Relaxed crystal structures

W5N6 (P63/mcm), relaxed in r2SCAN+rVV10:
{"group": "P6_3/mcm", "cell": {"a": 4.866, "c": 11.211}, "sites": [["W", "2a", 0, 0, 0.25], ["W", "4c", "1/3", "2/3", 0.25], ["W", "4d", "1/3", "2/3", 0], ["N", "12k", 0.3326, 0, 0.1308]]}

BaW3N6 (P63/mcm), relaxed in r2SCAN+rVV10:
{"group": "P6_3/mcm", "cell": {"a": 5.048, "c": 13.44}, "sites": [["Ba", "2b", 0, 0, 0], ["W", "6g", 0.3368, 0, 0.25], ["N", "12k", 0.6686, 0, 0.1613]]}

NaTaW2N4 (R-3m), relaxed in r2SCAN+rVV10:
{"group": "R-3m", "cell": {"a": 2.89, "c": 34.846}, "sites": [["Ta", "3a", 0, 0, 0], ["Na", "3b", 0, 0, 0.5], ["W", "6c", 0, 0, 0.0831], ["N", "6c", 0, 0, 0.2899], ["N", "6c", 0, 0, 0.2155]]}

WN2 (Fd-3m), relaxed in r2SCAN+rVV10:
{"group": "Fd-3m", "origin": 2, "cell": {"a": 8.496}, "sites": [["W", "8a", 0.125, 0.125, 0.125], ["N", "16c", 0, 0, 0]]}

BaW4N5 (P4/mmm), relaxed in r2SCAN+rVV10:
{"group": "P4/mmm", "cell": {"a": 4.08, "c": 8.025}, "sites": [["Ba", "1a", 0, 0, 0], ["W", "2h", 0.5, 0.5, 0.2569], ["W", "2e", 0, 0.5, 0.5], ["N", "4i", 0, 0.5, 0.2419], ["N", "1b", 0, 0, 0.5]]}

KW4N5 (P4/mmm), relaxed in r2SCAN+rVV10:
{"group": "P4/mmm", "cell": {"a": 4.052, "c": 7.955}, "sites": [["K", "1a", 0, 0, 0], ["W", "2h", 0.5, 0.5, 0.2543], ["W", "2e", 0, 0.5, 0.5], ["N", "4i", 0, 0.5, 0.2396], ["N", "1b", 0, 0, 0.5]]}

BaW3ReN5 (P4mm), relaxed in r2SCAN+rVV10:
{"group": "P4mm", "cell": {"a": 4.06, "c": 7.997}, "sites": [["Ba", "1a", 0, 0, 0], ["Re", "1b", 0.5, 0.5, 0.2516], ["W", "1b", 0.5, 0.5, 0.7393], ["W", "2c", 0.5, 0, 0.4979], ["N", "2c", 0.5, 0, 0.2398], ["N", "2c", 0.5, 0, 0.7553], ["N", "1a", 0, 0, 0.4929]]}

Na3Hf3W8N16 (P-3m1), relaxed in r2SCAN+rVV10:
{"group": "P-3m1", "cell": {"a": 5.896, "c": 11.15}, "sites": [["Na", "3e", 0.5, 0, 0], ["Hf", "3f", 0.5, 0, 0.5], ["W", "2d", "1/3", "2/3", 0.2586], ["W", "6i", 0.8352, 0.1648, 0.2617], ["N", "2d", "1/3", "2/3", 0.8453], ["N", "6i", 0.166, 0.834, 0.1555], ["N", "2d", "1/3", "2/3", 0.6196], ["N", "6i", 0.1672, 0.8328, 0.3796]]}

Na3Ta3W8N16 (R-3m), relaxed in r2SCAN+rVV10:
{"group": "R-3m", "cell": {"a": 5.78, "c": 34.391}, "sites": [["Ta", "9e", 0.5, 0, 0], ["Na", "9d", 0.5, 0, 0.5], ["W", "6c", 0, 0, 0.079], ["W", "18h", 0.4986, 0.5014, 0.0825], ["N", "6c", 0, 0, 0.2909], ["N", "18h", 0.4959, 0.5041, 0.2921], ["N", "6c", 0, 0, 0.216], ["N", "18h", 0.5029, 0.4971, 0.2178]]}

NaTaW2N4 (P63/mmc), relaxed in r2SCAN+rVV10:
{"group": "P6_3/mmc", "cell": {"a": 2.901, "c": 23.087}, "sites": [["Na", "2a", 0, 0, 0], ["Ta", "2c", "1/3", "2/3", 0.25], ["W", "4f", "1/3", "2/3", 0.1259], ["N", "4f", "1/3", "2/3", 0.8127], ["N", "4f", "1/3", "2/3", 0.9264]]}

K4Ta5W10N20 (Amm2), relaxed in r2SCAN+rVV10:
{"group": "Amm2", "cell": {"a": 12.356, "b": 2.916, "c": 25.049}, "sites": [["K", "2a", 0, 0, 0.0667], ["K", "2a", 0, 0, 0.704], ["K", "2a", 0, 0, 0.3226], ["K", "2a", 0, 0, 0.935], ["Ta", "2b", 0.5, 0, 0.0603], ["Ta", "2b", 0.5, 0, 0.2607], ["Ta", "2b", 0.5, 0, 0.4602], ["Ta", "2b", 0.5, 0, 0.6606], ["Ta", "2b", 0.5, 0, 0.8604], ["W", "4c", 0.2689, 0, 0.0604], ["W", "4c", 0.2675, 0, 0.2601], ["W", "4c", 0.2668, 0, 0.4605], ["W", "4c", 0.2689, 0, 0.6602], ["W", "4c", 0.2662, 0, 0.8602], ["N", "4c", 0.172, 0, -0.0055], ["N", "4c", 0.1739, 0, 0.1926], ["N", "4c", 0.1694, 0, 0.3935], ["N", "4c", 0.1734, 0, 0.5937], ["N", "4c", 0.1703, 0, 0.7924], ["N", "4c", 0.3833, 0, -0.0065], ["N", "4c", 0.3841, 0, 0.1939], ["N", "4c", 0.3821, 0, 0.3936], ["N", "4c", 0.3843, 0, 0.5938], ["N", "4c", 0.3826, 0, 0.7938]]}

Rb4Ta5W10N20 (Amm2), relaxed in r2SCAN+rVV10:
{"group": "Amm2", "cell": {"a": 12.652, "b": 2.932, "c": 25.036}, "sites": [["Rb", "2a", 0, 0, 0.073], ["Rb", "2a", 0, 0, 0.6999], ["Rb", "2a", 0, 0, 0.3257], ["Rb", "2a", 0, 0, 0.943], ["Ta", "2b", 0.5, 0, 0.0701], ["Ta", "2b", 0.5, 0, 0.2706], ["Ta", "2b", 0.5, 0, 0.4701], ["Ta", "2b", 0.5, 0, 0.6704], ["Ta", "2b", 0.5, 0, 0.8704], ["W", "4c", 0.2739, 0, 0.0702], ["W", "4c", 0.2736, 0, 0.2699], ["W", "4c", 0.2721, 0, 0.4701], ["W", "4c", 0.2746, 0, 0.67], ["W", "4c", 0.2719, 0, 0.8699], ["N", "4c", 0.1797, 0, 0.0038], ["N", "4c", 0.1822, 0, 0.2025], ["N", "4c", 0.1775, 0, 0.4028], ["N", "4c", 0.1802, 0, 0.6036], ["N", "4c", 0.1796, 0, 0.8019], ["N", "4c", 0.3859, 0, 0.0033], ["N", "4c", 0.3872, 0, 0.2037], ["N", "4c", 0.385, 0, 0.4034], ["N", "4c", 0.3867, 0, 0.6035], ["N", "4c", 0.386, 0, 0.8037]]}

Rb4Ta5W10N20 (Pmm2), relaxed in r2SCAN+rVV10:
{"group": "Pmm2", "cell": {"a": 12.667, "b": 14.501, "c": 5.06}, "sites": [["Rb", "1a", 0, 0, 0.28], ["Rb", "1b", 0, 0.5, 0.1838], ["Rb", "2g", 0, 0.2606, 0.2164], ["Rb", "2g", 0, 0.1252, 0.765], ["Rb", "2g", 0, 0.383, 0.6912], ["Ta", "1c", 0.5, 0, 0.3212], ["Ta", "2h", 0.5, 0.2005, 0.3241], ["Ta", "2h", 0.5, 0.4003, 0.3281], ["Ta", "1d", 0.5, 0.5, 0.8288], ["Ta", "2h", 0.5, 0.1003, 0.8221], ["Ta", "2h", 0.5, 0.3005, 0.8264], ["W", "2e", 0.2743, 0, 0.3203], ["W", "4i", 0.2741, 0.1998, 0.3245], ["W", "4i", 0.2725, 0.3999, 0.3302], ["W", "2f", 0.2721, 0.5, 0.8311], ["W", "4i", 0.2744, 0.0998, 0.8215], ["W", "4i", 0.2734, 0.2998, 0.8278], ["N", "2e", 0.1802, 0, -0.0158], ["N", "4i", 0.1818, 0.1988, -0.0086], ["N", "4i", 0.1787, 0.3988, -0.0001], ["N", "2f", 0.178, 0.5, 0.5007], ["N", "4i", 0.1811, 0.0995, 0.4864], ["N", "4i", 0.1806, 0.2985, 0.4968], ["N", "2e", 0.3865, 0, -0.0122], ["N", "4i", 0.3867, 0.2003, -0.009], ["N", "4i", 0.3855, 0.4003, -0.0042], ["N", "2f", 0.3852, 0.5, 0.4966], ["N", "4i", 0.3867, 0.1001, 0.4886], ["N", "4i", 0.3862, 0.3004, 0.4937]]}

Rb4Ta5W10N20 (Amm2), relaxed in r2SCAN+rVV10:
{"group": "Amm2", "cell": {"a": 25.332, "b": 2.927, "c": 25.057}, "sites": [["Rb", "4c", 0.1932, 0, 0.07], ["Rb", "4c", 0.1935, 0, 0.6964], ["Rb", "4c", 0.1931, 0, 0.3227], ["Rb", "4c", 0.1928, 0, 0.9401], ["Ta", "4c", 0.443, 0, 0.0668], ["Ta", "4c", 0.443, 0, 0.2672], ["Ta", "4c", 0.4427, 0, 0.4668], ["Ta", "4c", 0.4432, 0, 0.667], ["Ta", "4c", 0.4426, 0, 0.867], ["W", "4c", 0.056, 0, 0.0679], ["W", "4c", 0.056, 0, 0.2676], ["W", "4c", 0.0565, 0, 0.4678], ["W", "4c", 0.0558, 0, 0.6678], ["W", "4c", 0.0565, 0, 0.8676], ["W", "4c", 0.3301, 0, 0.067], ["W", "4c", 0.33, 0, 0.2665], ["W", "4c", 0.329, 0, 0.4669], ["W", "4c", 0.3307, 0, 0.6667], ["W", "4c", 0.3288, 0, 0.8666], ["N", "2a", 0, 0, 0.0009], ["N", "2a", 0, 0, 0.2014], ["N", "2a", 0, 0, 0.401], ["N", "2a", 0, 0, 0.6012], ["N", "2a", 0, 0, 0.8013], ["N", "2b", 0.5, 0, 0], ["N", "2b", 0.5, 0, 0.2004], ["N", "2b", 0.5, 0, 0.4003], ["N", "2b", 0.5, 0, 0.6001], ["N", "2b", 0.5, 0, 0.8005], ["N", "4c", 0.1032, 0, 0.0016], ["N", "4c", 0.1023, 0, 0.2007], ["N", "4c", 0.104, 0, 0.4006], ["N", "4c", 0.1032, 0, 0.6016], ["N", "4c", 0.1032, 0, 0.8], ["N", "4c", 0.2828, 0, 0.0008], ["N", "4c", 0.2844, 0, 0.1994], ["N", "4c", 0.2816, 0, 0.3997], ["N", "4c", 0.2833, 0, 0.6006], ["N", "4c", 0.2828, 0, 0.7987], ["N", "4c", 0.386, 0, 0], ["N", "4c", 0.387, 0, 0.2003], ["N", "4c", 0.3855, 0, 0.4002], ["N", "4c", 0.3866, 0, 0.6002], ["N", "4c", 0.3861, 0, 0.8003]]}

Rb4Ta5W10N20 (Amm2), relaxed in r2SCAN:
{"group": "Amm2", "cell": {"a": 12.699, "b": 2.939, "c": 25.103}, "sites": [["Rb", "2a", 0, 0, 0.073], ["Rb", "2a", 0, 0, 0.6988], ["Rb", "2a", 0, 0, 0.3255], ["Rb", "2a", 0, 0, 0.9433], ["Ta", "2b", 0.5, 0, 0.071], ["Ta", "2b", 0.5, 0, 0.2714], ["Ta", "2b", 0.5, 0, 0.4709], ["Ta", "2b", 0.5, 0, 0.6712], ["Ta", "2b", 0.5, 0, 0.8712], ["W", "4c", 0.2743, 0, 0.071], ["W", "4c", 0.2742, 0, 0.2707], ["W", "4c", 0.2727, 0, 0.4709], ["W", "4c", 0.275, 0, 0.6708], ["W", "4c", 0.2725, 0, 0.8707], ["N", "4c", 0.1807, 0, 0.0045], ["N", "4c", 0.1831, 0, 0.2034], ["N", "4c", 0.1786, 0, 0.4036], ["N", "4c", 0.1811, 0, 0.6044], ["N", "4c", 0.1808, 0, 0.8028], ["N", "4c", 0.3861, 0, 0.0041], ["N", "4c", 0.3874, 0, 0.2045], ["N", "4c", 0.3854, 0, 0.4043], ["N", "4c", 0.3868, 0, 0.6043], ["N", "4c", 0.3863, 0, 0.8045]]}
